Relaxed structures from a DFT study of an O vacancy near the interface of Al2O3 on GaN(0001)

They can include metastable forms and reference structures, such as a clean host or a free molecule. Learned potentials proposed many of the starting structures, and made any amorphous part.

A periodic cell (Al52Ga75H4N75O78, charge +2), relaxed in HSE06:
284
Lattice="11.4785 0 0 -0.4415 11.47 0 -0.3313 -0.3754 23.6772" pbc="T T T"
N 7.865 5.49 0.047
N 0.781 10.061 0.027
N 8.747 2.449 0.144
N 2.533 3.982 0.059
N 4.738 6.259 0.142
N 6.947 8.546 0.149
N 6.537 0.17 0.243
N 0.334 1.672 0.204
N 10.957 4.77 0.165
N 3.904 9.364 0.189
N 1.683 7.047 0.254
N 10.038 7.819 0.293
N 9.148 10.869 0.277
Ga 5.165 1.477 0.689
Ga 2.148 2.186 0.718
Ga 7.364 3.732 0.695
Ga 2.532 10.613 0.749
Ga 10.479 2.992 0.804
Ga 4.307 4.471 0.751
Ga 1.236 5.229 0.812
Ga 9.576 5.996 0.827
Ga 6.546 6.743 0.768
Ga 3.479 7.565 0.819
Ga 0.336 8.336 0.841
Ga 5.667 9.826 0.839
Ga 10.957 11.319 0.797
Ga 8.302 0.717 0.866
Ga 8.675 9.069 0.889
N 5.184 1.442 2.668
N 2.113 2.197 2.679
N 10.504 2.965 2.744
N 7.393 3.725 2.683
N 4.306 4.487 2.709
N 1.234 5.255 2.748
N 6.526 6.78 2.727
N 2.537 10.618 2.706
N 10.952 11.365 2.739
N 8.288 0.685 2.788
N 9.611 6.009 2.767
N 3.438 7.558 2.753
N 0.353 8.321 2.771
N 8.719 9.083 2.808
N 5.645 9.851 2.769
Ga 3.432 0.931 3.348
Ga 5.637 3.215 3.34
Ga 6.507 0.181 3.373
Ga 0.354 1.686 3.367
Ga 8.725 2.479 3.38
Ga 2.551 3.971 3.37
Ga 10.946 4.745 3.395
Ga 7.836 5.497 3.368
Ga 4.761 6.27 3.362
Ga 1.675 7.038 3.397
Ga 10.057 7.799 3.395
Ga 6.953 8.561 3.407
Ga 3.867 9.351 3.375
Ga 0.793 10.104 3.403
Ga 9.178 10.875 3.402
N 6.515 0.179 5.322
N 3.426 0.933 5.309
N 0.35 1.689 5.324
N 8.737 2.468 5.335
N 5.642 3.223 5.301
N 2.543 3.98 5.328
N 10.945 4.746 5.347
N 7.847 5.514 5.32
N 4.757 6.286 5.317
N 1.666 7.037 5.345
N 10.065 7.805 5.343
N 3.865 9.349 5.327
N 0.786 10.1 5.347
N 9.184 10.877 5.35
N 6.965 8.583 5.35
Ga 5.189 1.447 5.949
Ga 4.315 4.498 5.933
Ga 11.393 -0.09 5.985
Ga 8.287 0.678 5.959
Ga 2.106 2.199 5.974
Ga 10.508 2.96 5.975
Ga 7.405 3.736 5.955
Ga 1.226 5.258 5.989
Ga 9.612 6.022 5.962
Ga 6.528 6.792 5.952
Ga 3.43 7.561 5.957
Ga 0.347 8.314 5.985
Ga 8.746 9.085 5.969
Ga 5.633 9.866 5.955
Ga 2.546 10.623 5.971
N -0.069 -0.095 7.943
N 8.288 0.669 7.916
N 5.181 1.456 7.904
N 2.1 2.205 7.945
N 10.515 2.953 7.941
N 7.413 3.741 7.912
N 4.314 4.513 7.884
N 9.612 6.024 7.915
N 6.538 6.815 7.901
N 3.424 7.569 7.915
N 0.354 8.308 7.943
N 8.768 9.086 7.921
N 5.63 9.881 7.907
N 2.539 10.627 7.926
N 1.217 5.26 7.966
Ga 6.511 0.197 8.548
Ga 8.736 2.451 8.533
Ga 5.636 3.241 8.505
Ga 2.57 3.989 8.542
Ga 7.85 5.534 8.543
Ga 4.769 6.301 8.494
Ga 6.98 8.62 8.502
Ga 3.866 9.358 8.536
Ga 9.195 10.879 8.549
Ga 3.429 0.931 8.559
Ga 0.345 1.673 8.604
Ga 10.905 4.751 8.571
Ga 1.674 7.05 8.587
Ga 10.073 7.789 8.577
Ga 0.793 10.079 8.595
N 4.787 6.323 10.429
N 6.994 8.68 10.439
N 6.478 0.243 10.516
N 3.414 0.936 10.534
N 8.736 2.454 10.482
N 5.634 3.266 10.454
N 2.599 3.991 10.522
N 10.867 4.751 10.549
N 7.826 5.545 10.51
N 10.084 7.763 10.54
N 3.856 9.37 10.488
N 9.222 10.894 10.493
N 0.343 1.649 10.619
N 1.693 7.017 10.591
N 0.81 10.022 10.565
Ga 7.408 3.739 11.024
Ga 1.201 5.207 11.04
Ga 6.529 6.881 11.04
Ga 5.156 1.528 11.12
Ga 2.117 2.219 11.126
Ga 10.468 2.944 11.128
Ga 4.376 4.572 11.084
Ga 3.485 7.581 11.092
Ga 8.786 9.122 11.057
Ga 5.632 9.912 11.064
Ga 8.289 0.663 11.154
Ga 2.542 10.616 11.168
Ga -0.513 11.276 11.243
Ga 9.541 6.039 11.264
Ga 0.348 8.247 11.266
H 8.311 0.557 12.686
O 6.617 7.398 12.806
O 7.356 3.462 12.877
O 0.998 4.941 12.875
O 3.865 7.503 12.906
O 9.098 9.011 12.892
O 5.313 9.936 12.903
O 4.808 2.048 12.963
O 1.978 2.387 13.041
O 4.748 4.776 12.971
O -0.244 10.737 13.047
O 10.427 2.991 13.081
O 9.046 6.196 13.138
O 2.567 10.901 13.068
O 0.283 7.895 13.208
Al 8.16 7.739 13.633
Al 0.624 3.379 13.756
Al 5.722 3.435 13.755
Al 5.333 8.312 13.78
Al 8.764 2.994 13.884
Al 4.035 6.092 13.947
Al 0.846 6.358 13.942
Al 4.127 10.745 13.946
Al 10.569 9.259 14.047
Al 3.39 2.149 14.095
Al 1.528 -0.175 14.215
O 8.55 1.382 14.641
O 2.454 5.977 14.743
O 0.293 1.11 14.838
O 6.957 8.657 14.838
Al 9.361 5.846 14.908
O 5.428 0.442 14.978
O -0.335 5.535 14.956
O 5.171 6.859 15.007
O 4.137 9.313 15.007
O 4.206 3.408 15.095
O 9.58 7.752 15.125
O 9.412 10.338 15.149
Al 10.058 0.596 15.157
O 2.978 0.778 15.172
O 6.711 3.038 15.24
O 9.088 4.074 15.211
O 0.625 9.92 15.306
Al 6.955 1.178 15.525
O 1.292 3.429 15.471
O 7.58 5.944 15.692
Al 7.967 9.682 15.918
Al 6.543 7.318 16.101
Al 2.22 4.923 16.163
Al 7.582 4.235 16.341
Al 4.366 0.799 16.494
Al 0.525 1.889 16.496
O 7.151 11.11 16.505
O 10.228 1.36 16.71
Al -0.307 4.931 16.67
Al 4.306 9.245 16.681
Al 4.647 3.584 16.842
Al 9.574 7.717 17.05
Al 0.455 10.169 17.032
O 6.078 1.481 17.129
O 9.751 5.941 17.055
O 7.906 8.321 17.083
O 1.095 5.743 17.158
O 5.303 7.996 17.334
O 3.446 4.781 17.402
O 3.931 10.736 17.446
O 1.176 0.485 17.499
O 3.74 2.169 17.478
O -0.124 3.341 17.542
O 6.092 4.409 17.456
O 10.576 9.114 17.502
O 8.64 3.823 17.787
Al 7.117 0.437 18.042
Al 9.664 2.409 17.995
O 1.54 9.75 18.449
O 8.506 1.196 18.726
Al 9.078 5.373 18.732
O 9.71 7.294 19.075
Al 5.046 7.643 19.077
Al 2.882 5.254 19.183
O 5.832 10.86 19.204
Al 1.496 -0.14 19.266
Al 3.501 2.343 19.254
O 2.102 3.52 19.331
Al 5.947 4.668 19.257
O 3.705 8.788 19.287
Al 10.153 9.21 19.289
Al 0.27 3.465 19.449
O 10.717 4.957 19.426
O 4.628 5.974 19.35
O 8.6 10.153 19.409
Al 4.015 10.635 19.355
O 3.225 0.566 19.52
O 10.664 2.065 19.498
O 1.681 6.604 19.494
O -0.661 10.921 19.47
Al 1.913 8.388 19.635
Al 9.821 0.448 19.707
O 4.959 3.241 19.726
O 7.581 5.229 19.735
Al -0.17 6.638 19.851
O 6.457 8.142 19.922
Al 7.015 9.758 19.893
O 0.126 8.465 20.132
O 1.576 -0.323 21.175
O 3.075 5.055 21.229
O 0.521 3.638 21.322
O 3.932 10.609 21.264
O 9.296 0.62 21.433
O 6.759 2.064 21.389
O 3.404 2.24 21.425
O 2.061 8.632 21.45
O 5.826 4.795 21.518
Al 5.312 2.955 21.634
O 8.975 3.845 21.603
O 10.753 6.284 21.57
Al 3.126 0.419 21.733
Al 7.622 5.137 21.692
O 7.991 6.931 21.73
O 4.801 7.633 21.698
O 9.964 9.228 21.685
O 7.161 9.786 21.657
Al 0.474 9.543 21.767
Al 8.365 2.124 21.946
Al 2.233 3.629 21.852
Al 6.605 8.073 21.894
Al 10.601 4.508 21.985
Al 4.448 5.878 21.954
Al 3.655 8.994 22.026
Al 9.604 7.503 22.15
Al 8.721 10.46 22.14
H 6.26 -0.235 22.903
H -0.029 1.282 22.863
H 1.347 6.699 22.913
N 5.256 2.864 23.648
N 3.092 0.509 23.658

A periodic cell (Al52Ga75H4N75O78, charge +1, net moment 1 μB), relaxed in HSE06:
284
Lattice="11.4785 0 0 -0.4415 11.47 0 -0.3313 -0.3754 23.6772" pbc="T T T"
N 7.858 5.492 0.045
N 0.79 10.08 0.035
N 8.741 2.45 0.122
N 2.527 3.997 0.058
N 10.953 4.778 0.129
N 6.532 0.166 0.239
N 0.332 1.683 0.199
N 4.746 6.263 0.177
N 6.95 8.553 0.158
N 3.894 9.354 0.19
N 1.678 7.056 0.263
N 10.033 7.834 0.305
N 9.155 10.89 0.273
Ga 5.151 1.475 0.671
Ga 2.154 2.193 0.697
Ga 7.351 3.732 0.68
Ga 4.306 4.462 0.749
Ga 2.537 10.62 0.75
Ga 10.473 3.004 0.783
Ga 1.227 5.232 0.8
Ga 9.574 5.998 0.809
Ga 6.553 6.746 0.781
Ga 3.473 7.564 0.831
Ga 0.335 8.35 0.841
Ga 5.656 9.825 0.836
Ga 10.962 11.333 0.803
Ga 8.295 0.724 0.856
Ga 8.674 9.089 0.89
N 5.175 1.438 2.662
N 2.105 2.199 2.67
N 10.493 2.969 2.731
N 7.386 3.725 2.677
N 4.298 4.486 2.712
N 1.221 5.256 2.744
N 6.522 6.783 2.738
N 2.531 10.617 2.711
N 10.944 11.369 2.744
N 8.279 0.687 2.781
N 9.603 6.011 2.759
N 3.429 7.557 2.765
N 0.344 8.325 2.775
N 8.71 9.09 2.811
N 5.636 9.85 2.769
Ga 3.422 0.932 3.342
Ga 5.63 3.211 3.333
Ga 6.498 0.181 3.37
Ga 0.346 1.693 3.36
Ga 8.715 2.481 3.374
Ga 2.541 3.971 3.363
Ga 10.934 4.747 3.39
Ga 7.831 5.494 3.367
Ga 4.755 6.267 3.364
Ga 1.663 7.037 3.398
Ga 10.046 7.801 3.395
Ga 6.945 8.564 3.413
Ga 3.859 9.351 3.379
Ga 0.785 10.106 3.406
Ga 9.169 10.88 3.405
N 6.505 0.175 5.321
N 3.411 0.929 5.303
N 0.334 1.686 5.319
N 8.724 2.466 5.331
N 5.631 3.219 5.296
N 2.529 3.978 5.325
N 10.929 4.746 5.346
N 7.833 5.511 5.321
N 4.747 6.283 5.32
N 1.651 7.036 5.347
N 10.046 7.803 5.348
N 3.855 9.348 5.332
N 0.769 10.097 5.35
N 6.951 8.581 5.357
N 9.168 10.873 5.352
Ga 5.174 1.442 5.944
Ga 4.305 4.493 5.93
Ga 11.374 -0.092 5.989
Ga 8.274 0.676 5.964
Ga 2.091 2.193 5.97
Ga 10.494 2.958 5.974
Ga 7.392 3.733 5.959
Ga 1.211 5.255 5.987
Ga 9.594 6.019 5.971
Ga 6.517 6.789 5.962
Ga 3.419 7.559 5.956
Ga 0.329 8.312 5.991
Ga 8.727 9.085 5.983
Ga 5.622 9.864 5.967
Ga 2.53 10.621 5.971
N -0.098 -0.106 7.946
N 8.276 0.666 7.919
N 5.16 1.446 7.892
N 2.08 2.19 7.936
N 10.499 2.948 7.936
N 7.396 3.737 7.917
N 4.302 4.505 7.88
N 9.585 6.016 7.925
N 6.523 6.809 7.913
N 3.41 7.565 7.911
N 8.737 9.083 7.939
N 5.616 9.877 7.921
N 2.514 10.617 7.921
N 1.199 5.256 7.964
N 0.327 8.301 7.95
Ga 8.722 2.448 8.541
Ga 5.618 3.223 8.509
Ga 2.555 3.974 8.526
Ga 4.752 6.294 8.498
Ga 6.953 8.609 8.539
Ga 3.845 9.357 8.537
Ga 6.496 0.204 8.553
Ga 3.412 0.918 8.564
Ga 0.323 1.661 8.608
Ga 10.883 4.743 8.572
Ga 7.824 5.525 8.573
Ga 1.661 7.049 8.579
Ga 10.041 7.783 8.589
Ga 0.768 10.077 8.603
Ga 9.171 10.872 8.58
N 5.613 3.238 10.448
N 4.761 6.315 10.432
N 6.467 0.266 10.505
N 3.391 0.906 10.522
N 8.726 2.452 10.482
N 2.585 3.972 10.49
N 10.851 4.742 10.548
N 7.79 5.535 10.55
N 10.037 7.753 10.548
N 6.945 8.664 10.49
N 3.83 9.373 10.485
N 9.186 10.875 10.532
N 0.314 1.625 10.606
N 1.687 7.021 10.583
N 0.774 10.015 10.569
Ga 1.199 5.2 10.991
Ga 2.102 2.191 11.118
Ga 10.458 2.928 11.138
Ga 7.379 3.71 11.055
Ga 4.361 4.545 11.056
Ga 6.485 6.866 11.106
Ga 3.48 7.591 11.091
Ga 8.739 9.103 11.108
Ga 5.594 9.956 11.056
Ga 8.262 0.673 11.182
Ga 5.114 1.514 11.178
Ga 0.311 8.235 11.237
Ga 2.507 10.602 11.197
Ga 9.521 6.019 11.287
Ga -0.54 11.261 11.281
H 8.294 0.62 12.722
O 1.037 4.974 12.824
O 7.319 3.337 12.878
O 4.817 4.768 12.907
O 6.528 7.36 12.912
O 3.97 7.56 12.91
O 8.989 8.942 12.948
O 5.264 10.131 12.881
O 4.716 1.933 12.994
O 1.887 2.378 12.955
O 10.426 2.988 13.097
O 0.183 7.841 13.13
O -0.305 10.68 13.09
O 2.49 10.8 13.079
O 9.053 6.13 13.169
Al 0.61 3.46 13.709
Al 8.112 7.62 13.715
Al 5.294 8.565 13.738
Al 5.638 3.293 13.762
Al 8.746 2.936 13.913
Al 4.105 6.075 13.86
Al 0.872 6.384 13.87
Al 10.499 9.193 14.049
Al 4.055 11.021 14.007
Al 1.081 11.05 14.285
Al 2.997 2.318 14.367
O 2.474 6.192 14.611
O 8.699 1.357 14.767
O -0.186 5.444 14.947
O 6.834 8.61 14.897
O 5.612 0.467 15.038
O 4.191 3.535 14.993
Al 9.463 5.775 14.953
O 4.195 9.433 14.989
O 3.192 0.673 15.137
O 9.529 7.676 15.128
O 0.485 0.732 15.206
O 6.719 2.991 15.23
O 1.478 3.081 15.238
O 8.988 4.101 15.169
O 0.679 9.523 15.21
O 9.419 10.284 15.217
Al 10.201 0.544 15.38
O 4.816 6.653 15.39
Al 7.083 1.191 15.605
O 7.525 6.003 15.751
Al 7.927 9.653 15.916
Al 6.418 7.319 16.193
Al 7.478 4.263 16.291
Al 2.943 6.611 16.271
Al 4.572 0.877 16.516
Al 0.73 2.094 16.597
O 7.279 11.111 16.569
O 10.408 1.687 16.733
Al 4.356 3.953 16.715
Al 0.144 5.399 16.699
O 1.147 7.001 16.747
Al 4.087 9.229 16.699
Al 0.779 8.841 16.819
O 9.928 5.928 17.009
Al 9.454 7.632 17.068
O 7.853 8.327 17.115
O 6.204 1.47 17.223
O 3.845 2.363 17.303
O 5.933 4.498 17.384
O 3.212 5.223 17.359
O 5.285 8.097 17.408
O 10.611 8.895 17.436
O 0.33 3.819 17.472
O 4.016 10.793 17.488
O 8.563 3.898 17.75
Al 9.536 2.485 17.997
Al 7.173 0.369 18.087
O 1.537 1.384 18.058
O 1.549 9.671 18.276
O 8.554 1.186 18.713
Al 9.087 5.375 18.735
Al 3.353 2.31 19.004
Al 1.573 -0.079 19.068
O 9.625 7.224 19.07
Al 5.05 7.684 19.127
Al 10.246 9.319 19.134
Al 5.903 4.624 19.21
O -0.6 11.023 19.224
Al 0.367 3.533 19.335
O 5.931 10.814 19.272
O 10.619 2.25 19.395
O 2.2 3.661 19.394
Al 2.922 5.326 19.352
O 4.64 6.002 19.39
O 1.616 6.609 19.431
O 3.706 8.82 19.397
O 8.693 10.16 19.401
Al 4.126 10.656 19.399
O 10.71 4.98 19.473
O 3.382 0.556 19.561
Al 1.911 8.41 19.632
Al 9.927 0.542 19.664
O 4.855 3.239 19.69
O 7.543 5.192 19.718
Al -0.242 6.679 19.877
Al 7.127 9.699 19.891
O 6.49 8.118 19.955
O 0.102 8.507 20.055
O 1.153 11.124 21.07
O 0.542 3.641 21.288
O 3.049 5.148 21.293
O 3.97 10.6 21.322
O 9.372 0.658 21.393
O 6.752 2.078 21.355
O 3.403 2.254 21.518
O 5.803 4.772 21.531
O 2.027 8.605 21.454
Al 5.257 2.927 21.57
O 8.969 3.855 21.588
O 10.767 6.326 21.592
Al 3.138 0.431 21.67
Al 7.6 5.128 21.668
O 8.004 6.922 21.739
O 4.816 7.636 21.72
O 10.033 9.26 21.731
O 7.252 9.765 21.653
Al 2.244 3.638 21.832
Al 0.481 9.576 21.771
Al 8.359 2.138 21.919
Al 10.614 4.512 21.925
Al 6.624 8.076 21.909
Al 4.475 5.886 21.999
Al 3.64 8.984 22.02
Al 8.782 10.494 22.13
Al 9.605 7.532 22.165
H 6.243 -0.244 22.898
H -0.033 1.293 22.858
H 1.348 6.709 22.922
N 3.08 0.5 23.642
N 5.255 2.858 23.647

A periodic cell (Al52Ga75H4N75O78), relaxed in HSE06:
284
Lattice="11.4785 0 0 -0.4415 11.47 0 -0.3313 -0.3754 23.6772" pbc="T T T"
N 7.854 5.491 0.046
N 0.787 10.079 0.037
N 8.736 2.451 0.123
N 2.522 3.994 0.056
N 10.949 4.776 0.125
N 6.532 0.165 0.238
N 0.33 1.681 0.196
N 4.743 6.258 0.175
N 6.953 8.552 0.157
N 3.895 9.355 0.186
N 1.677 7.054 0.259
N 10.033 7.83 0.302
N 9.149 10.889 0.272
Ga 5.15 1.475 0.67
Ga 2.154 2.189 0.692
Ga 7.345 3.732 0.678
Ga 4.303 4.459 0.744
Ga 2.538 10.619 0.743
Ga 10.471 3.003 0.778
Ga 1.224 5.23 0.793
Ga 9.57 5.996 0.804
Ga 6.55 6.745 0.775
Ga 3.474 7.565 0.822
Ga 0.334 8.348 0.836
Ga 5.657 9.822 0.83
Ga 10.958 11.331 0.797
Ga 8.293 0.724 0.854
Ga 8.674 9.087 0.886
N 5.177 1.436 2.664
N 2.106 2.197 2.668
N 10.495 2.967 2.728
N 7.388 3.724 2.679
N 4.299 4.484 2.711
N 1.222 5.255 2.739
N 6.524 6.783 2.736
N 2.533 10.617 2.709
N 10.945 11.369 2.741
N 8.281 0.687 2.781
N 9.605 6.01 2.755
N 3.43 7.558 2.759
N 0.346 8.325 2.771
N 8.714 9.089 2.809
N 5.639 9.85 2.766
Ga 3.425 0.931 3.342
Ga 5.632 3.21 3.333
Ga 6.5 0.18 3.37
Ga 0.348 1.692 3.358
Ga 8.718 2.48 3.375
Ga 2.542 3.97 3.359
Ga 10.936 4.746 3.387
Ga 7.833 5.494 3.364
Ga 4.756 6.266 3.358
Ga 1.666 7.037 3.393
Ga 10.049 7.799 3.391
Ga 6.948 8.564 3.409
Ga 3.861 9.352 3.375
Ga 0.788 10.106 3.402
Ga 9.171 10.88 3.404
N 6.51 0.176 5.32
N 3.417 0.93 5.303
N 0.34 1.687 5.318
N 8.73 2.464 5.333
N 5.636 3.218 5.296
N 2.533 3.977 5.321
N 10.935 4.744 5.341
N 7.841 5.51 5.318
N 4.753 6.283 5.314
N 1.656 7.036 5.341
N 10.053 7.802 5.343
N 3.86 9.35 5.327
N 0.776 10.099 5.346
N 6.958 8.583 5.352
N 9.174 10.876 5.351
Ga 4.309 4.493 5.928
Ga 11.382 -0.091 5.992
Ga 8.278 0.676 5.971
Ga 5.179 1.442 5.951
Ga 2.097 2.194 5.974
Ga 10.5 2.958 5.978
Ga 7.397 3.732 5.959
Ga 1.217 5.254 5.987
Ga 9.603 6.018 5.97
Ga 6.524 6.79 5.955
Ga 3.425 7.56 5.952
Ga 0.336 8.314 5.988
Ga 8.736 9.086 5.98
Ga 5.627 9.866 5.966
Ga 2.536 10.622 5.974
N -0.086 -0.103 7.946
N 8.281 0.665 7.927
N 5.169 1.445 7.899
N 2.089 2.193 7.937
N 10.508 2.95 7.94
N 7.404 3.736 7.913
N 4.31 4.505 7.873
N 9.6 6.015 7.922
N 6.536 6.811 7.901
N 3.42 7.567 7.902
N 0.339 8.305 7.943
N 8.754 9.086 7.931
N 5.624 9.881 7.915
N 2.524 10.62 7.922
N 1.208 5.256 7.958
Ga 8.73 2.449 8.547
Ga 5.625 3.226 8.514
Ga 2.564 3.977 8.534
Ga 4.763 6.296 8.49
Ga 6.967 8.614 8.527
Ga 3.856 9.358 8.542
Ga 6.499 0.201 8.575
Ga 3.418 0.921 8.577
Ga 0.334 1.662 8.618
Ga 10.898 4.745 8.584
Ga 7.836 5.526 8.568
Ga 1.671 7.05 8.576
Ga 10.056 7.783 8.588
Ga 0.78 10.078 8.611
Ga 9.184 10.875 8.584
N 5.621 3.244 10.447
N 4.78 6.318 10.412
N 6.466 0.258 10.532
N 3.393 0.912 10.533
N 8.737 2.455 10.486
N 2.595 3.978 10.493
N 7.809 5.532 10.534
N 10.059 7.751 10.541
N 6.975 8.671 10.461
N 3.845 9.371 10.48
N 9.207 10.884 10.532
N 0.326 1.629 10.61
N 10.873 4.745 10.563
N 1.695 7.024 10.562
N 0.791 10.014 10.574
Ga 1.22 5.213 11.012
Ga 2.108 2.203 11.143
Ga 10.472 2.93 11.15
Ga 7.386 3.716 11.054
Ga 4.372 4.558 11.068
Ga 6.505 6.872 11.084
Ga 3.489 7.585 11.085
Ga 8.764 9.107 11.097
Ga 5.614 9.925 11.087
Ga 8.272 0.672 11.185
Ga 5.113 1.527 11.197
Ga 0.331 8.232 11.249
Ga 2.527 10.598 11.21
Ga 9.532 6.023 11.29
Ga -0.517 11.264 11.3
H 8.318 0.627 12.724
O 6.591 7.387 12.849
O 7.316 3.351 12.877
O 4.801 4.797 12.905
O 1.12 5.02 12.852
O 3.903 7.509 12.882
O 9.073 8.964 12.926
O 5.297 10.004 12.9
O 4.678 2.017 12.985
O 1.86 2.412 12.972
O 10.43 3.021 13.097
O 0.228 7.845 13.146
O -0.246 10.707 13.101
O 2.538 10.797 13.088
O 9.06 6.147 13.161
Al 8.146 7.676 13.681
Al 5.623 3.342 13.761
Al 0.601 3.529 13.754
Al 5.294 8.4 13.821
Al 8.745 2.939 13.904
Al 4.062 6.073 13.908
Al 0.896 6.4 13.932
Al 4.117 10.879 14
Al 10.561 9.211 14.067
Al 1.132 11.091 14.328
Al 3 2.337 14.363
O 8.686 1.364 14.754
O 2.477 6.233 14.76
O -0.209 5.361 14.913
Al 9.416 5.777 14.948
O 6.964 8.644 14.851
O 5.574 0.471 14.988
O 4.16 3.611 14.987
O 4.226 9.4 15.006
O 5.099 6.858 15.073
O 9.602 7.67 15.123
O 0.474 0.75 15.225
O 3.129 0.689 15.154
O 6.687 2.994 15.228
O 8.972 4.088 15.169
O 0.7 9.547 15.229
O 9.455 10.297 15.205
O 1.475 3.094 15.265
Al 10.191 0.555 15.38
Al 7.047 1.189 15.579
O 7.567 6.003 15.767
Al 7.972 9.679 15.909
Al 6.494 7.372 16.15
Al 7.456 4.264 16.287
Al 4.523 0.815 16.495
Al 2.659 6.74 16.476
O 7.296 11.135 16.54
Al 0.717 2.076 16.603
Al 4.293 3.975 16.718
Al 0.031 5.316 16.688
Al 3.927 9.057 16.686
O 10.385 1.659 16.758
O 0.888 6.922 16.805
Al 0.849 8.858 16.85
O 9.852 5.897 17.002
Al 9.517 7.647 17.047
O 7.915 8.356 17.105
O 6.151 1.426 17.2
O 3.818 2.358 17.273
O 5.89 4.509 17.363
O 3.168 5.257 17.386
O 5.329 8.062 17.373
O 10.647 8.933 17.444
O 0.27 3.766 17.481
O 3.964 10.715 17.452
O 8.522 3.875 17.756
Al 9.504 2.471 18.005
Al 7.149 0.35 18.06
O 1.525 1.404 18.103
O 1.525 9.72 18.37
O 8.513 1.175 18.719
Al 9.066 5.378 18.714
Al 3.309 2.296 18.966
Al 1.555 -0.071 19.116
O 9.642 7.225 19.053
Al 5.063 7.668 19.069
Al 10.254 9.33 19.132
Al 5.882 4.622 19.186
O 5.913 10.791 19.242
Al 0.341 3.511 19.34
Al 4.1 10.627 19.337
O -0.62 11.04 19.266
O 10.573 2.246 19.418
O 2.178 3.663 19.4
Al 2.915 5.327 19.356
O 4.637 5.997 19.41
O 1.617 6.617 19.447
O 3.719 8.792 19.416
O 8.685 10.153 19.416
O 10.696 4.974 19.465
O 3.384 0.557 19.564
Al 1.917 8.416 19.648
Al 9.888 0.535 19.672
O 4.83 3.24 19.674
O 7.524 5.192 19.709
Al -0.244 6.677 19.863
Al 7.109 9.687 19.877
O 6.478 8.103 19.955
O 0.091 8.506 20.083
O 1.588 -0.332 21.095
O 0.528 3.627 21.293
O 3.038 5.145 21.3
O 3.97 10.598 21.312
O 9.345 0.655 21.404
O 6.737 2.077 21.357
O 3.403 2.255 21.532
O 5.795 4.761 21.541
O 2.025 8.612 21.468
Al 5.24 2.926 21.551
O 8.955 3.853 21.588
O 10.76 6.317 21.585
O 7.232 9.761 21.646
Al 3.152 0.428 21.659
Al 7.588 5.124 21.654
O 8 6.916 21.736
O 4.818 7.631 21.747
O 10.02 9.259 21.749
Al 2.236 3.632 21.825
Al 0.473 9.575 21.768
Al 8.344 2.137 21.918
Al 10.602 4.509 21.917
Al 6.616 8.07 21.898
Al 4.471 5.884 21.991
Al 3.647 8.986 22.007
Al 8.762 10.486 22.125
Al 9.602 7.527 22.158
H 6.24 -0.244 22.897
H -0.032 1.29 22.855
H 1.347 6.71 22.918
N 3.083 0.498 23.642
N 5.253 2.855 23.652
